Relaxed surfaces of GaFe2B2 (Cmcm)

Miller indices refer to the conventional cell with roughly a = 2.8 Å, b = 23.8 Å, c = 2.9 Å. A slab's termination, or an adsorbate's site, needn't be the most stable one. Unless it was free, the lattice is the bulk crystal's, which may come from another functional.

A (010) slab (8 B, 8 Fe and 4 Ga atoms), relaxed in r2SCAN with the first 10 atoms held:
20
Lattice="2.857 0 0 0 2.8962 0 0 0 35.5301" pbc="T T F"
Fe 1.428 0.724 12.617
B 0 2.172 13.282
B 0 0.724 14.261
Fe 1.428 2.172 14.874
Ga 0 0.724 16.613
Ga 0 2.172 18.917
Fe 1.428 0.724 20.656
B 0 2.172 21.269
B 0 0.724 22.249
Fe 1.428 2.172 22.913
Ga 1.428 2.172 7.043
Fe 0 0.724 8.817
B 1.428 2.172 9.416
B 1.428 0.724 10.407
Fe 0 2.172 11.059
Fe 0 0.724 24.472
B 1.428 2.172 25.123
B 1.428 0.724 26.115
Fe 0 2.172 26.713
Ga 1.428 0.724 28.486
